Relaxed surfaces of Lu2Co2I (P-6m2)

Miller indices refer to the conventional cell with roughly a = 3.9 Å, c = 8.3 Å. A slab's termination, or an adsorbate's site, needn't be the most stable one. Unless it was free, the lattice is the bulk crystal's, which may come from another functional.

A (0001) slab (4 Co, 2 I and 4 Lu atoms), relaxed in RPBE:
10
Lattice="3.9701 0 0 0 6.8765 0 0 0 23.7139" pbc="T T F"
I 1.985 5.719 7.819
Lu 1.985 3.566 10.19
Lu 0 6.759 10.172
Co 0 2.29 11.682
Co 1.985 1.15 11.821
Co 0 4.588 11.893
Co 1.985 5.728 12.031
Lu 0 0.128 13.524
Lu 1.985 3.32 13.542
I 0 2.281 15.895

A (0001) slab with H added as an adsorbate (8 Co, 1 H, 4 I and 8 Lu atoms), relaxed in RPBE with the first 14 atoms held:
21
Lattice="3.9701 6.8765 0 -3.9701 6.8765 0 0 0 23.7139" pbc="T T F"
I -1.985 5.719 6.569
I 1.985 5.719 6.569
Lu -1.985 3.566 8.94
Lu 1.985 3.566 8.94
Lu 0 6.759 8.922
Lu 0 13.635 8.922
Co 0 2.29 10.432
Co 0 9.166 10.432
Co 0 4.588 10.643
Co -1.985 8.027 10.571
Co 1.985 8.027 10.571
Co 0 11.465 10.643
Co -1.985 5.728 10.781
Co 1.985 5.728 10.781
Lu -3.861 6.94 12.347
Lu -0.109 6.94 12.347
Lu -1.985 10.189 12.289
Lu 1.985 10.308 12.355
H -1.985 5.824 13.243
I 0.005 2.33 14.628
I -0.005 9.206 14.628
